Relaxed structures: Fm-3m LaTe(100) on P6/mmm AlB2(10-12)

8 cells of LaTe(100) on 9 of AlB2(10-12), with [011] along [1-210]; the film is strained by +0.4% and −2.0% in the plane and +0.4% along its normal. The learned potential PET-MAD placed the film on the substrate, for up to three pairs of terminations. DFT then relaxed up to 6 Å on each side of the interface, with the rest of the substrate held and the rest of the film rigid, and the same atoms of each slab alone.

The interface (72 Al, 144 B, 32 La and 32 Te atoms), relaxed in r2SCAN+rVV10:
280
Lattice="8.965 0 0 0 18.3585 0 0 0 38.4" pbc="T T F"
Al 2.986 0.744 7.675
Al 5.974 0.744 7.675
Al 8.963 0.744 7.675
Al 2.986 6.864 7.675
Al 5.974 6.864 7.675
Al 8.963 6.864 7.675
Al 2.986 12.983 7.675
Al 5.974 12.983 7.675
Al 8.963 12.983 7.675
B 2.984 4.585 8.311
B 5.972 4.585 8.311
B 8.96 4.585 8.311
B 2.984 10.704 8.311
B 5.972 10.704 8.311
B 8.96 10.704 8.311
B 2.984 16.824 8.311
B 5.972 16.824 8.311
B 8.96 16.824 8.311
B 1.49 5.322 8.612
B 4.479 5.322 8.612
B 7.467 5.322 8.612
B 1.49 11.441 8.612
B 4.479 11.441 8.612
B 7.467 11.441 8.612
B 1.49 17.56 8.612
B 4.479 17.56 8.612
B 7.467 17.56 8.612
Al 1.485 3.047 8.796
Al 4.473 3.047 8.796
Al 7.462 3.047 8.796
Al 1.485 9.166 8.796
Al 4.473 9.166 8.796
Al 7.462 9.166 8.796
Al 1.485 15.286 8.796
Al 4.473 15.286 8.796
Al 7.462 15.286 8.796
B 1.496 0.739 9.489
B 4.484 0.739 9.489
B 7.472 0.739 9.489
B 1.496 6.859 9.489
B 4.484 6.859 9.489
B 7.472 6.859 9.489
B 1.496 12.978 9.489
B 4.484 12.978 9.489
B 7.472 12.978 9.489
B 0.001 1.444 9.967
B 2.989 1.444 9.967
B 5.977 1.444 9.967
B 0.001 7.564 9.967
B 2.989 7.564 9.967
B 5.977 7.564 9.967
B 0.001 13.683 9.967
B 2.989 13.683 9.967
B 5.977 13.683 9.967
Al 2.987 5.212 10.445
Al 5.975 5.212 10.445
Al 8.964 5.212 10.445
Al 2.987 11.331 10.445
Al 5.975 11.331 10.445
Al 8.964 11.331 10.445
Al 2.987 17.451 10.445
Al 5.975 17.451 10.445
Al 8.964 17.451 10.445
B 0.002 2.881 10.916
B 2.99 2.881 10.916
B 5.978 2.881 10.916
B 0.002 9 10.916
B 2.99 9 10.916
B 5.978 9 10.916
B 0.002 15.12 10.916
B 2.99 15.12 10.916
B 5.978 15.12 10.916
B 1.495 3.603 11.377
B 4.483 3.603 11.377
B 7.472 3.603 11.377
B 1.495 9.723 11.377
B 4.483 9.723 11.377
B 7.472 9.723 11.377
B 1.495 15.842 11.377
B 4.483 15.842 11.377
B 7.472 15.842 11.377
Al 1.491 1.305 11.793
Al 4.48 1.305 11.793
Al 7.468 1.305 11.793
Al 1.491 7.424 11.793
Al 4.48 7.424 11.793
Al 7.468 7.424 11.793
Al 1.491 13.543 11.793
Al 4.48 13.543 11.793
Al 7.468 13.543 11.793
B 1.495 5.087 12.254
B 4.484 5.087 12.254
B 7.472 5.087 12.254
B 1.495 11.207 12.254
B 4.484 11.207 12.254
B 7.472 11.207 12.254
B 1.495 17.326 12.254
B 4.484 17.326 12.254
B 7.472 17.326 12.254
B 0 5.813 12.719
B 2.988 5.813 12.719
B 5.977 5.813 12.719
B 0 11.933 12.719
B 2.988 11.933 12.719
B 5.977 11.933 12.719
B 0 18.052 12.719
B 2.988 18.052 12.719
B 5.977 18.052 12.719
Al 0 3.483 13.18
Al 2.988 3.483 13.18
Al 5.977 3.483 13.18
Al 0 9.603 13.18
Al 2.988 9.603 13.18
Al 5.977 9.603 13.18
Al 0 15.722 13.18
Al 2.988 15.722 13.18
Al 5.977 15.722 13.18
B 0.001 1.145 13.643
B 2.988 1.142 13.648
B 5.974 1.145 13.643
B 2.988 7.269 13.64
B 5.978 7.263 13.642
B 8.962 7.263 13.643
B 2.988 13.382 13.652
B 5.978 13.382 13.658
B 8.962 13.382 13.658
B 1.493 1.88 14.086
B 4.482 1.88 14.086
B 7.47 1.874 14.101
B 1.492 8 14.097
B 4.483 8 14.097
B 7.47 7.998 14.091
B 1.492 14.126 14.102
B 4.484 14.126 14.103
B 7.47 14.124 14.114
Al 1.49 5.699 14.58
Al 4.486 5.699 14.58
Al 7.471 5.682 14.607
Al 1.485 11.782 14.602
Al 4.492 11.782 14.602
Al 7.47 11.785 14.611
Al 7.471 17.946 14.605
Al 1.484 17.965 14.592
Al 4.492 17.965 14.592
B 7.471 3.339 14.995
B 1.489 3.355 14.965
B 4.487 3.355 14.966
B 1.494 9.47 14.995
B 4.481 9.47 14.995
B 7.471 9.468 14.987
B 1.491 15.619 14.962
B 4.485 15.619 14.963
B 7.471 15.612 14.994
B 2.988 4.101 15.4
B 5.985 4.094 15.427
B 8.956 4.094 15.427
B 2.988 10.213 15.419
B 5.983 10.217 15.432
B 8.958 10.218 15.433
B 0.004 16.369 15.413
B 2.988 16.381 15.389
B 5.973 16.368 15.412
Al 0 1.732 16.015
Al 2.989 1.749 16.016
Al 5.977 1.732 16.016
Al 2.988 7.822 16.034
Al 5.978 7.802 15.98
Al 8.963 7.802 15.98
Al 2.988 13.841 15.959
Al 5.986 13.907 15.996
Al 8.955 13.907 15.995
B 2.988 5.566 16.334
B 5.982 5.55 16.37
B 8.959 5.55 16.37
B 2.989 11.641 16.397
B 5.986 11.655 16.405
B 8.954 11.656 16.405
B 0.009 17.826 16.381
B 2.989 17.822 16.378
B 5.967 17.825 16.381
B 1.513 0.165 16.903
B 4.465 0.165 16.904
B 1.497 6.238 16.889
B 4.479 6.239 16.889
B 7.47 6.257 16.893
B 1.485 12.334 16.922
B 4.491 12.335 16.923
B 7.47 12.375 16.949
B 7.47 0.098 17.015
Al 1.504 3.984 17.24
Al 4.472 3.984 17.24
Al 1.577 16.097 17.219
Al 4.399 16.098 17.22
Al 7.471 16.17 17.326
Al 1.529 10.063 17.378
Al 4.447 10.063 17.38
Al 7.471 4.013 17.5
Al 7.471 10.099 17.463
B 1.492 7.783 17.715
B 4.484 7.784 17.715
B 1.5 13.919 17.678
B 4.476 13.92 17.679
B 7.471 1.7 17.779
B 1.516 1.754 17.775
B 4.461 1.754 17.776
B 7.471 7.821 17.763
B 7.471 13.954 17.821
B 0.006 8.586 17.975
B 5.97 8.587 17.974
B 2.988 14.633 18.028
B 0.031 14.75 18.011
B 5.945 14.751 18.01
B 5.979 2.474 18.083
B 8.964 2.474 18.083
B 2.988 2.571 18.105
B 2.988 8.555 18.132
La 0.492 18.023 19.41
La 5.489 18.023 19.41
La 0.725 13.353 20.169
La 5.258 13.351 20.169
La 0.883 3.584 20.4
La 5.099 3.584 20.4
La 0.858 8.476 20.353
La 5.125 8.475 20.354
Te 7.474 5.986 20.857
Te 7.474 10.873 20.912
Te 2.992 15.642 20.948
Te 2.991 6.022 20.977
Te 2.992 11.015 20.982
Te 7.474 15.662 21.072
Te 2.991 1.233 21.16
Te 7.473 1.498 21.196
Te 0.752 3.83 24.046
Te 5.232 3.83 24.047
Te 0.75 8.438 24.024
Te 5.234 8.438 24.024
La 7.475 6.125 24.12
La 7.475 10.743 24.148
Te 0.747 13.048 24.067
Te 5.238 13.048 24.067
La 2.992 15.34 24.132
La 2.992 6.131 24.181
La 2.992 10.756 24.17
La 7.475 15.344 24.181
Te 0.754 17.614 24.204
Te 5.231 17.614 24.205
La 2.992 1.527 24.253
La 7.475 1.522 24.286
Te 2.994 1.548 27.344
Te 7.476 1.548 27.344
Te 2.994 6.138 27.344
Te 7.476 6.138 27.344
Te 2.994 10.727 27.344
Te 7.476 10.727 27.344
Te 2.994 15.317 27.344
Te 7.476 15.317 27.344
La 0.751 3.843 27.503
La 5.234 3.843 27.503
La 0.751 8.432 27.503
La 5.234 8.432 27.503
La 0.751 13.022 27.503
La 5.234 13.022 27.503
La 0.751 17.611 27.503
La 5.234 17.611 27.503
La 3 1.545 30.427
La 7.482 1.545 30.427
La 3 6.135 30.427
La 7.482 6.135 30.427
La 3 10.724 30.427
La 7.482 10.724 30.427
La 3 15.314 30.427
La 7.482 15.314 30.427
Te 0.758 3.838 30.85
Te 5.241 3.838 30.85
Te 0.758 8.428 30.85
Te 5.241 8.428 30.85
Te 0.758 13.017 30.85
Te 5.241 13.017 30.85
Te 0.758 17.607 30.85
Te 5.241 17.607 30.85

The strained slab of Fm-3m LaTe(100) alone (32 La and 32 Te atoms), relaxed in r2SCAN+rVV10:
64
Lattice="8.965 0 0 0 18.3585 0 0 0 24" pbc="T T F"
Te 3 1.305 6.948
Te 7.481 1.299 6.954
Te 3 5.886 6.952
Te 7.482 5.892 6.952
Te 3 10.483 6.954
Te 7.482 10.477 6.954
Te 3 15.066 6.951
Te 7.482 15.072 6.952
La 0.755 3.596 7.402
La 5.244 3.596 7.4
La 0.762 8.186 7.404
La 5.238 8.186 7.404
La 0.755 12.777 7.403
La 5.245 12.777 7.403
La 0.763 17.365 7.403
La 5.235 17.364 7.404
La 2.996 1.284 10.274
La 7.479 1.322 10.277
La 2.996 5.911 10.277
La 7.479 5.873 10.276
La 2.996 10.464 10.277
La 7.478 10.503 10.277
La 2.996 15.092 10.275
La 7.479 15.053 10.276
Te 0.771 3.598 10.51
Te 5.223 3.598 10.511
Te 0.741 8.188 10.511
Te 5.253 8.188 10.512
Te 0.771 12.778 10.51
Te 5.223 12.778 10.51
Te 0.741 17.368 10.512
Te 5.253 17.367 10.512
Te 2.997 1.306 13.546
Te 7.48 1.306 13.546
Te 2.997 5.895 13.546
Te 7.48 5.895 13.546
Te 2.997 10.485 13.546
Te 7.48 10.485 13.546
Te 2.997 15.075 13.546
Te 7.48 15.075 13.546
La 0.755 3.6 13.705
La 5.237 3.6 13.705
La 0.755 8.19 13.705
La 5.237 8.19 13.705
La 0.755 12.779 13.705
La 5.237 12.779 13.705
La 0.755 17.369 13.705
La 5.237 17.369 13.705
La 3.003 1.303 16.629
La 7.486 1.303 16.629
La 3.003 5.892 16.629
La 7.486 5.892 16.629
La 3.003 10.482 16.629
La 7.486 10.482 16.629
La 3.003 15.072 16.629
La 7.486 15.072 16.629
Te 0.762 3.596 17.052
Te 5.244 3.596 17.052
Te 0.762 8.185 17.052
Te 5.244 8.185 17.052
Te 0.762 12.775 17.052
Te 5.244 12.775 17.052
Te 0.762 17.365 17.052
Te 5.244 17.365 17.052

The interface (72 Al, 144 B, 32 La and 32 Te atoms), relaxed in r2SCAN+rVV10:
280
Lattice="8.965 0 0 0 18.3585 0 0 0 38.4" pbc="T T F"
B 2.984 4.575 7.637
B 5.973 4.575 7.637
B 8.961 4.575 7.637
B 2.984 10.694 7.637
B 5.973 10.694 7.637
B 8.961 10.694 7.637
B 2.984 16.814 7.637
B 5.973 16.814 7.637
B 8.961 16.814 7.637
B 1.491 5.336 7.887
B 4.479 5.336 7.887
B 7.468 5.336 7.887
B 1.491 11.456 7.887
B 4.479 11.456 7.887
B 7.468 11.456 7.887
B 1.491 17.575 7.887
B 4.479 17.575 7.887
B 7.468 17.575 7.887
Al 1.49 3.091 8.32
Al 4.478 3.091 8.32
Al 7.467 3.091 8.32
Al 1.49 9.21 8.32
Al 4.478 9.21 8.32
Al 7.467 9.21 8.32
Al 1.49 15.33 8.32
Al 4.478 15.33 8.32
Al 7.467 15.33 8.32
B 1.491 0.769 8.748
B 4.48 0.769 8.748
B 7.468 0.769 8.748
B 1.491 6.888 8.748
B 4.48 6.888 8.748
B 7.468 6.888 8.748
B 1.491 13.008 8.748
B 4.48 13.008 8.748
B 7.468 13.008 8.748
B 2.986 1.443 9.251
B 5.974 1.443 9.251
B 8.962 1.443 9.251
B 2.986 7.562 9.251
B 5.974 7.562 9.251
B 8.962 7.562 9.251
B 2.986 13.682 9.251
B 5.974 13.682 9.251
B 8.962 13.682 9.251
Al 2.986 5.315 9.713
Al 5.975 5.315 9.713
Al 8.963 5.315 9.713
Al 2.986 11.434 9.713
Al 5.975 11.434 9.713
Al 8.963 11.434 9.713
Al 2.986 17.554 9.713
Al 5.975 17.554 9.713
Al 8.963 17.554 9.713
B 0.001 2.863 10.24
B 2.99 2.863 10.24
B 5.978 2.863 10.24
B 0.001 8.983 10.24
B 2.99 8.983 10.24
B 5.978 8.983 10.24
B 0.001 15.102 10.24
B 2.99 15.102 10.24
B 5.978 15.102 10.24
B 1.494 3.596 10.68
B 4.483 3.596 10.68
B 7.471 3.596 10.68
B 1.494 9.716 10.68
B 4.483 9.716 10.68
B 7.471 9.716 10.68
B 1.494 15.835 10.68
B 4.483 15.835 10.68
B 7.471 15.835 10.68
Al 1.492 1.297 11.079
Al 4.48 1.297 11.079
Al 7.469 1.297 11.079
Al 1.492 7.416 11.079
Al 4.48 7.416 11.079
Al 7.469 7.416 11.079
Al 1.492 13.536 11.079
Al 4.48 13.536 11.079
Al 7.469 13.536 11.079
B 1.497 5.085 11.538
B 4.485 5.085 11.538
B 7.473 5.085 11.538
B 1.497 11.205 11.538
B 4.485 11.205 11.538
B 7.473 11.205 11.538
B 1.497 17.324 11.538
B 4.485 17.324 11.538
B 7.473 17.324 11.538
B 0.001 5.811 12.019
B 2.99 5.811 12.019
B 5.978 5.811 12.019
B 0.001 11.931 12.019
B 2.99 11.931 12.019
B 5.978 11.931 12.019
B 0.001 18.05 12.019
B 2.99 18.05 12.019
B 5.978 18.05 12.019
Al 0 3.483 12.469
Al 2.988 3.483 12.469
Al 5.977 3.483 12.469
Al 0 9.603 12.469
Al 2.988 9.603 12.469
Al 5.977 9.603 12.469
Al 0 15.722 12.469
Al 2.988 15.722 12.469
Al 5.977 15.722 12.469
B 0 1.153 12.929
B 2.988 1.153 12.929
B 5.977 1.153 12.929
B 0 7.273 12.929
B 2.988 7.273 12.929
B 5.977 7.273 12.929
B 0 13.392 12.929
B 2.988 13.392 12.929
B 5.977 13.392 12.929
B 1.492 1.883 13.383
B 4.485 1.883 13.383
B 7.471 1.895 13.36
B 1.498 7.999 13.39
B 4.479 7.999 13.39
B 7.471 8.002 13.371
B 1.493 14.125 13.377
B 4.483 14.125 13.377
B 7.471 14.108 13.403
Al 1.491 11.835 13.839
Al 4.487 11.835 13.839
Al 7.471 5.616 13.89
Al 1.49 5.659 13.866
Al 4.488 5.659 13.866
Al 7.472 11.798 13.88
Al 1.493 17.868 13.91
Al 4.483 17.868 13.91
Al 7.471 17.904 13.863
B 1.498 3.364 14.274
B 4.478 3.365 14.275
B 7.471 3.365 14.292
B 1.499 9.481 14.278
B 4.479 9.481 14.277
B 7.471 9.481 14.273
B 1.49 15.592 14.304
B 4.486 15.592 14.304
B 7.47 15.582 14.31
B 0.002 10.202 14.73
B 2.989 10.204 14.736
B 5.976 10.203 14.729
B 0.012 4.067 14.772
B 2.988 4.073 14.751
B 5.965 4.067 14.772
B 2.988 16.314 14.761
B 5.984 16.306 14.771
B 8.957 16.305 14.771
Al 2.987 1.744 15.162
Al 5.998 1.85 15.23
Al 8.944 1.851 15.231
Al 5.998 7.897 15.192
Al 8.945 7.897 15.193
Al 2.988 7.87 15.253
Al 0.038 14.069 15.297
Al 5.94 14.069 15.296
Al 2.989 14.154 15.357
B 0.006 11.673 15.649
B 2.99 11.672 15.649
B 5.973 11.673 15.649
B 0.014 5.531 15.689
B 2.989 5.528 15.684
B 5.962 5.531 15.688
B 2.987 17.772 15.699
B 5.984 17.786 15.681
B 8.957 17.785 15.681
B 7.471 0.243 16.045
B 1.488 0.171 16.096
B 4.487 0.17 16.095
B 1.51 6.281 16.108
B 4.467 6.281 16.108
B 7.471 6.261 16.085
B 1.513 12.441 16.056
B 4.467 12.442 16.055
B 7.472 12.383 16.138
Al 1.497 10.028 16.604
Al 4.482 10.028 16.601
Al 7.471 16.087 16.806
Al 1.504 3.978 16.928
Al 4.47 3.977 16.919
B 7.471 7.777 16.913
B 1.5 1.666 17.031
B 4.475 1.665 17.031
B 7.47 1.743 17.003
B 1.516 7.777 17.047
B 4.46 7.778 17.047
B 1.504 13.848 17.112
B 4.476 13.849 17.111
B 7.472 13.812 17.167
B 2.988 2.396 17.291
B 5.977 8.462 17.356
B 8.964 8.462 17.357
B 0.027 2.38 17.501
B 5.947 2.38 17.5
B 2.988 8.512 17.53
Al 7.469 9.965 17.562
B 0.001 14.517 17.572
B 5.979 14.517 17.571
B 2.99 14.489 17.695
Al 6.038 0.107 17.796
Al 8.903 0.108 17.797
Al 0.059 12.157 17.823
Al 5.92 12.159 17.823
Al 2.987 0.121 17.898
Al 0.004 6.274 17.87
Al 5.97 6.273 17.87
Al 2.991 12.185 17.927
Al 1.425 16.078 17.966
Al 4.554 16.077 17.972
Al 7.469 3.804 18.08
Al 2.989 6.215 18.057
La 0.859 9.331 19.704
La 5.107 9.328 19.699
La 0.796 13.866 20.298
La 5.168 13.865 20.297
La 0.661 4.605 20.369
La 5.309 4.607 20.369
La 0.838 0.009 20.728
La 5.133 0.007 20.724
Te 7.467 7.139 20.939
Te 7.467 2.26 21.05
Te 2.986 2.422 21.009
Te 2.984 7.014 20.982
Te 2.983 11.51 21.03
Te 7.466 11.589 21.044
Te 7.466 16.083 21.018
Te 2.983 16.055 21.143
Te 0.739 4.679 24.029
Te 5.226 4.679 24.029
Te 0.741 0.074 24.117
Te 5.224 0.074 24.118
La 7.465 6.984 24.146
Te 0.744 9.258 24.131
Te 5.221 9.258 24.131
Te 0.747 13.835 24.073
Te 5.217 13.835 24.073
La 2.982 2.392 24.217
La 7.465 2.383 24.225
La 2.982 6.974 24.194
La 2.982 11.532 24.234
La 7.465 11.547 24.2
La 7.465 16.117 24.21
La 2.982 16.127 24.271
Te 2.983 2.373 27.351
Te 7.466 2.373 27.351
Te 2.983 6.962 27.351
Te 7.466 6.962 27.351
Te 2.983 11.552 27.351
Te 7.466 11.552 27.351
Te 2.983 16.141 27.351
Te 7.466 16.141 27.351
La 0.741 0.077 27.511
La 5.223 0.077 27.511
La 0.741 4.667 27.511
La 5.223 4.667 27.511
La 0.741 9.256 27.511
La 5.223 9.256 27.511
La 0.741 13.846 27.511
La 5.223 13.846 27.511
La 2.989 2.369 30.434
La 7.471 2.369 30.434
La 2.989 6.959 30.434
La 7.471 6.959 30.434
La 2.989 11.548 30.434
La 7.471 11.548 30.434
La 2.989 16.138 30.434
La 7.471 16.138 30.434
Te 0.748 0.073 30.857
Te 5.23 0.073 30.857
Te 0.748 4.662 30.857
Te 5.23 4.662 30.857
Te 0.748 9.252 30.857
Te 5.23 9.252 30.857
Te 0.748 13.842 30.857
Te 5.23 13.842 30.857

The slab of P6/mmm AlB2(10-12) alone (72 Al and 144 B atoms), relaxed in r2SCAN+rVV10:
216
Lattice="8.965 0 0 0 18.3585 0 0 0 24" pbc="T T F"
B 2.984 4.575 6.811
B 5.973 4.575 6.811
B 8.961 4.575 6.811
B 2.984 10.694 6.811
B 5.973 10.694 6.811
B 8.961 10.694 6.811
B 2.984 16.814 6.811
B 5.973 16.814 6.811
B 8.961 16.814 6.811
B 1.491 5.336 7.061
B 4.479 5.336 7.061
B 7.468 5.336 7.061
B 1.491 11.456 7.061
B 4.479 11.456 7.061
B 7.468 11.456 7.061
B 1.491 17.575 7.061
B 4.479 17.575 7.061
B 7.468 17.575 7.061
Al 1.49 3.091 7.494
Al 4.478 3.091 7.494
Al 7.467 3.091 7.494
Al 1.49 9.21 7.494
Al 4.478 9.21 7.494
Al 7.467 9.21 7.494
Al 1.49 15.33 7.494
Al 4.478 15.33 7.494
Al 7.467 15.33 7.494
B 1.491 0.769 7.922
B 4.48 0.769 7.922
B 7.468 0.769 7.922
B 1.491 6.888 7.922
B 4.48 6.888 7.922
B 7.468 6.888 7.922
B 1.491 13.008 7.922
B 4.48 13.008 7.922
B 7.468 13.008 7.922
B 2.986 1.443 8.425
B 5.974 1.443 8.425
B 8.962 1.443 8.425
B 2.986 7.562 8.425
B 5.974 7.562 8.425
B 8.962 7.562 8.425
B 2.986 13.682 8.425
B 5.974 13.682 8.425
B 8.962 13.682 8.425
Al 2.986 5.315 8.887
Al 5.975 5.315 8.887
Al 8.963 5.315 8.887
Al 2.986 11.434 8.887
Al 5.975 11.434 8.887
Al 8.963 11.434 8.887
Al 2.986 17.554 8.887
Al 5.975 17.554 8.887
Al 8.963 17.554 8.887
B 0.001 2.863 9.414
B 2.99 2.863 9.414
B 5.978 2.863 9.414
B 0.001 8.983 9.414
B 2.99 8.983 9.414
B 5.978 8.983 9.414
B 0.001 15.102 9.414
B 2.99 15.102 9.414
B 5.978 15.102 9.414
B 1.494 3.596 9.854
B 4.483 3.596 9.854
B 7.471 3.596 9.854
B 1.494 9.716 9.854
B 4.483 9.716 9.854
B 7.471 9.716 9.854
B 1.494 15.835 9.854
B 4.483 15.835 9.854
B 7.471 15.835 9.854
Al 1.492 1.297 10.253
Al 4.48 1.297 10.253
Al 7.469 1.297 10.253
Al 1.492 7.416 10.253
Al 4.48 7.416 10.253
Al 7.469 7.416 10.253
Al 1.492 13.536 10.253
Al 4.48 13.536 10.253
Al 7.469 13.536 10.253
B 1.497 5.085 10.712
B 4.485 5.085 10.712
B 7.473 5.085 10.712
B 1.497 11.205 10.712
B 4.485 11.205 10.712
B 7.473 11.205 10.712
B 1.497 17.324 10.712
B 4.485 17.324 10.712
B 7.473 17.324 10.712
B 0.001 5.811 11.193
B 2.99 5.811 11.193
B 5.978 5.811 11.193
B 0.001 11.931 11.193
B 2.99 11.931 11.193
B 5.978 11.931 11.193
B 0.001 18.05 11.193
B 2.99 18.05 11.193
B 5.978 18.05 11.193
Al 0 3.483 11.643
Al 2.988 3.483 11.643
Al 5.977 3.483 11.643
Al 0 9.603 11.643
Al 2.988 9.603 11.643
Al 5.977 9.603 11.643
Al 0 15.722 11.643
Al 2.988 15.722 11.643
Al 5.977 15.722 11.643
B 0 1.153 12.103
B 2.988 1.153 12.103
B 5.977 1.153 12.103
B 0 7.273 12.103
B 2.988 7.273 12.103
B 5.977 7.273 12.103
B 0 13.392 12.103
B 2.988 13.392 12.103
B 5.977 13.392 12.103
B 1.494 1.875 12.542
B 4.483 1.874 12.545
B 7.471 1.873 12.544
B 1.494 8.006 12.561
B 4.482 8.007 12.56
B 7.471 8.007 12.559
B 1.494 14.13 12.57
B 4.482 14.131 12.57
B 7.471 14.129 12.57
Al 1.495 11.773 13.044
Al 4.483 11.774 13.043
Al 7.471 11.774 13.043
Al 1.494 17.94 13.042
Al 4.482 17.94 13.041
Al 7.473 17.94 13.042
Al 1.495 5.604 13.072
Al 4.483 5.607 13.068
Al 7.471 5.605 13.069
B 1.495 3.35 13.435
B 7.471 3.349 13.433
B 4.483 3.351 13.432
B 1.494 9.483 13.465
B 4.483 9.484 13.463
B 7.471 9.483 13.462
B 1.493 15.627 13.468
B 4.483 15.629 13.468
B 7.472 15.627 13.467
B 0 4.063 13.877
B 2.989 4.064 13.878
B 5.977 4.062 13.878
B 2.989 10.18 13.95
B 5.977 10.18 13.949
B 0 16.34 13.943
B 2.988 16.34 13.941
B 5.979 16.341 13.94
B 0 10.179 13.95
Al 0 7.834 14.338
Al 2.989 7.834 14.339
Al 5.977 7.834 14.337
Al 0.003 1.896 14.445
Al 2.984 1.892 14.439
Al 5.979 1.887 14.436
Al 0.001 13.995 14.353
Al 2.988 13.997 14.353
Al 5.977 13.996 14.352
B 0 5.496 14.85
B 2.99 5.496 14.853
B 5.976 5.494 14.854
B 0 11.64 14.867
B 2.989 11.641 14.868
B 5.977 11.641 14.867
B 0.001 17.811 14.859
B 2.99 17.813 14.857
B 5.976 17.815 14.855
B 1.494 0.19 15.303
B 4.483 0.191 15.304
B 7.472 0.187 15.307
B 1.495 6.222 15.271
B 4.483 6.225 15.267
B 7.47 6.225 15.262
B 1.495 12.355 15.315
B 4.483 12.357 15.313
B 7.471 12.355 15.315
Al 1.494 10.043 16.055
Al 4.482 10.044 16.052
Al 7.471 10.043 16.051
Al 1.492 16.201 16.068
Al 4.483 16.203 16.064
Al 7.475 16.199 16.06
B 1.497 1.705 16.199
B 4.482 1.703 16.212
B 7.47 1.702 16.21
B 1.494 7.751 16.163
B 4.483 7.752 16.157
B 7.471 7.752 16.157
B 1.495 13.909 16.152
B 4.483 13.912 16.151
B 7.471 13.91 16.153
B 0 8.485 16.475
B 2.988 8.485 16.476
B 5.976 8.488 16.473
B 0.001 14.637 16.474
B 2.988 14.64 16.472
B 5.978 14.64 16.471
B 0.002 2.346 16.676
B 2.989 2.357 16.666
B 5.975 2.357 16.659
Al 4.483 3.924 16.883
Al 1.496 3.882 17.023
Al 7.469 3.899 16.968
Al 0.005 0.14 17.144
Al 2.989 0.144 17.137
Al 5.972 0.142 17.137
Al 2.986 6.228 17.075
Al 5.982 6.233 17.077
Al 8.961 6.217 17.066
Al 0 12.43 17.144
Al 2.991 12.431 17.143
Al 5.975 12.431 17.142
